Relaxed structures from a DFT study of these cases:
- solid Mo(C5H4tBu)2(S2); molecular crystal, 4 formula units per primitive cell
- gaseous Mo(C5H4tBu)2(S2); 4 formula units per primitive cell

They can include metastable forms, forms that only their symmetry keeps from distorting, and reference structures, such as a clean host or a free molecule. Many lattices were held, and may come from another functional.

The crystal (MoC18H26S2), relaxed in rev-vdW-DF2 with the lattice free:
{"group": "P2_1/c", "cell": {"a": 10.561, "b": 13.721, "c": 15.688, "beta": 129.42}, "sites": [["C", "4e", 0.0198, 0.7237, 0.8559], ["C", "4e", 0.0613, 0.1341, 0.9425], ["C", "4e", 0.1274, 0.5535, 0.8855], ["C", "4e", 0.1543, 0.6228, 0.0854], ["C", "4e", 0.1738, 0.6586, 0.9292], ["C", "4e", 0.219, 0.6637, 0.1894], ["C", "4e", 0.2314, 0.5064, 0.4634], ["C", "4e", 0.2329, 0.6657, 0.046], ["C", "4e", 0.2372, 0.0936, 0.0098], ["C", "4e", 0.3041, 0.0847, 0.1285], ["C", "4e", 0.3042, 0.6958, 0.9228], ["C", "4e", 0.3213, 0.1627, 0.1957], ["C", "4e", 0.327, 0.503, 0.6877], ["C", "4e", 0.3404, 0.1638, 0.9997], ["C", "4e", 0.3418, 0.7315, 0.2188], ["C", "4e", 0.349, 0.7338, 0.1304], ["C", "4e", 0.3491, 0.1239, 0.2911], ["C", "4e", 0.3522, 0.0214, 0.2862], ["H", "4e", 0.0035, 0.1388, 0.8543], ["H", "4e", 0.0152, 0.586, 0.5504], ["H", "4e", 0.0257, 0.2243, 0.7298], ["H", "4e", 0.0285, 0.5253, 0.8841], ["H", "4e", 0.0469, 0.7006, 0.3863], ["H", "4e", 0.0574, 0.5686, 0.0414], ["H", "4e", 0.061, 0.2075, 0.9709], ["H", "4e", 0.0788, 0.1957, 0.645], ["H", "4e", 0.0826, 0.5512, 0.8], ["H", "4e", 0.1485, 0.5565, 0.4622], ["H", "4e", 0.1842, 0.6431, 0.239], ["H", "4e", 0.1857, 0.0017, 0.8781], ["H", "4e", 0.2342, 0.5047, 0.9366], ["H", "4e", 0.255, 0.693, 0.8365], ["H", "4e", 0.287, 0.1701, 0.9124], ["H", "4e", 0.3153, 0.24, 0.1775], ["H", "4e", 0.3265, 0.5766, 0.662], ["H", "4e", 0.3395, 0.7282, 0.4512], ["H", "4e", 0.3447, 0.2373, 0.0302], ["H", "4e", 0.3542, 0.5399, 0.5134], ["H", "4e", 0.3676, 0.1667, 0.3566], ["H", "4e", 0.3738, 0.5297, 0.8471], ["H", "4e", 0.4154, 0.6502, 0.9725], ["H", "4e", 0.4189, 0.7255, 0.794], ["H", "4e", 0.4309, 0.7188, 0.6293], ["H", "4e", 0.4668, 0.1363, 0.0475], ["Mo", "4e", 0.4307, 0.581, 0.2054], ["S", "4e", 0.3052, 0.079, 0.6253], ["S", "4e", 0.3523, 0.0494, 0.7723]]}

A free molecule (18 C, 26 H, 1 Mo and 2 S atoms), relaxed in rev-vdW-DF2:
47
pbc="F F F"
H -3.83 -1.14 -0.465
H -3.817 -2.914 -0.527
H -2.594 -2.062 0.443
H -3.749 -1.099 -3.034
H -2.481 -2.006 -3.898
H -3.766 -2.884 -3.023
H -0.71 -3.32 -2.581
H -0.735 -3.292 -0.803
H -2.009 -4.167 -1.708
H 2.698 2.615 0.057
H 1.445 3.538 0.929
H 3.156 3.722 1.383
H 0.983 3.041 3.391
H 1.771 1.655 4.191
H 2.722 3.111 3.788
H 4.407 1.833 2.461
H 3.891 0.626 1.246
H 3.573 0.353 2.986
H 0.948 1.26 -3.14
H -0.759 2.591 -1.524
H -2.096 0.088 1.39
H -0.476 -2.079 1.658
H 0.27 -1.318 -3.156
H -2.543 0.79 -0.58
H -0.566 2.308 1.418
H 2.06 -1.144 1.76
S 2.669 0.194 -1.115
S 1.971 -1.736 -0.994
C -3.171 -2.023 -0.493
C -3.112 -1.997 -2.996
C -1.371 -3.269 -1.702
C 2.398 2.998 1.043
C 1.911 2.451 3.442
C 3.617 1.115 2.192
C -2.245 -2.006 -1.717
C 2.277 1.853 2.062
C 0.105 0.831 -2.609
C -0.763 1.523 -1.725
C -1.014 0.106 1.46
C -0.171 -1.04 1.575
C -0.259 -0.542 -2.612
C -1.698 0.553 -1.219
C -0.201 1.286 1.496
C 1.167 -0.53 1.698
C -1.385 -0.756 -1.746
C 1.149 0.902 1.702
Mo 0.332 -0.022 -0.4

A free molecule (18 C, 26 H, 1 Mo and 2 S atoms), relaxed in rev-vdW-DF2:
47
pbc="F F F"
H -3.483 -1.031 -0.154
H -3.92 -2.674 -0.665
H -2.426 -2.41 0.276
H -3.705 -0.36 -2.64
H -2.705 -1.173 -3.87
H -4.05 -2.052 -3.092
H -1.229 -3.141 -3.217
H -0.979 -3.55 -1.503
H -2.535 -3.924 -2.302
H 0.751 3.458 0.832
H 2.431 3.998 1.035
H 2.045 2.749 -0.181
H 0.756 2.98 3.372
H 1.947 1.846 4.058
H 2.474 3.452 3.483
H 4.181 2.462 1.893
H 3.733 1.102 0.82
H 3.779 0.874 2.584
H 1.649 0.78 -2.7
H 0.011 2.364 -1.256
H -1.932 -0.657 1.733
H 0.107 -2.341 2.264
H 0.535 -1.649 -2.855
H -2.151 0.9 -0.565
H -0.885 1.799 1.318
H 2.391 -0.952 2.128
S 2.791 -1.116 -0.647
S 1.468 -2.67 -0.41
C -3.072 -1.989 -0.51
C -3.244 -1.32 -2.922
C -1.719 -3.188 -2.232
C 1.8 3.119 0.826
C 1.79 2.612 3.283
C 3.522 1.586 1.785
C -2.286 -1.824 -1.818
C 2.055 2.029 1.876
C 0.68 0.505 -2.294
C -0.169 1.328 -1.525
C -0.879 -0.396 1.785
C 0.185 -1.274 2.079
C 0.081 -0.787 -2.377
C -1.308 0.538 -1.148
C -0.314 0.903 1.551
C 1.399 -0.528 2.01
C -1.181 -0.79 -1.683
C 1.115 0.849 1.7
Mo 0.494 -0.439 -0.123
